Relaxed crystal structures

Mn3Ru (Immm), relaxed in r2SCAN:
{"group": "Immm", "cell": {"a": 3.373, "b": 4.041, "c": 8.072}, "sites": [["Mn", "2a", 0, 0, 0], ["Mn", "4j", 0.5, 0, 0.2428], ["Ru", "2c", 0.5, 0.5, 0]]}

Mn3C (P6322), relaxed in r2SCAN:
{"group": "P6_322", "cell": {"a": 4.903, "c": 4.51}, "sites": [["Mn", "6g", 0.3278, 0, 0], ["C", "2c", "1/3", "2/3", 0.25]]}

Mn3Be (I4/mmm), relaxed in r2SCAN:
{"group": "I4/mmm", "cell": {"a": 3.694, "c": 7.037}, "sites": [["Mn", "2a", 0, 0, 0], ["Mn", "4d", 0, 0.5, 0.25], ["Be", "2b", 0, 0, 0.5]]}

Mn3P (I4/mmm), relaxed in r2SCAN:
{"group": "I4/mmm", "cell": {"a": 3.558, "c": 7.499}, "sites": [["Mn", "2a", 0, 0, 0], ["Mn", "4d", 0, 0.5, 0.25], ["P", "2b", 0, 0, 0.5]]}

Mn3B (I-4), relaxed in r2SCAN:
{"group": "I-4", "cell": {"a": 8.713, "c": 4.301}, "sites": [["Mn", "8g", 0.0843, 0.1034, 0.2444], ["Mn", "8g", 0.3591, 0.0207, 0.9865], ["Mn", "8g", 0.1801, 0.2188, 0.7347], ["B", "8g", 0.2928, 0.0372, 0.4871]]}

Mn3B (P42/n), relaxed in r2SCAN:
{"group": "P4_2/n", "origin": 2, "cell": {"a": 8.728, "c": 4.315}, "sites": [["Mn", "8g", 0.0364, 0.5922, 0.278], ["Mn", "8g", 0.1148, 0.2041, 0.4714], ["Mn", "8g", 0.1308, 0.6645, 0.7847], ["B", "8g", 0.0534, 0.1934, 0.9701]]}

VMn3 (Immm), relaxed in r2SCAN:
{"group": "Immm", "cell": {"a": 3.082, "b": 4.306, "c": 8.569}, "sites": [["V", "2a", 0, 0, 0], ["Mn", "2c", 0.5, 0.5, 0], ["Mn", "4j", 0.5, 0, 0.2484]]}

VMn3 (Immm), relaxed in OFR2:
{"group": "Immm", "cell": {"a": 2.81, "b": 4.001, "c": 7.906}, "sites": [["V", "2a", 0, 0, 0], ["Mn", "2c", 0.5, 0.5, 0], ["Mn", "4j", 0.5, 0, 0.247]]}
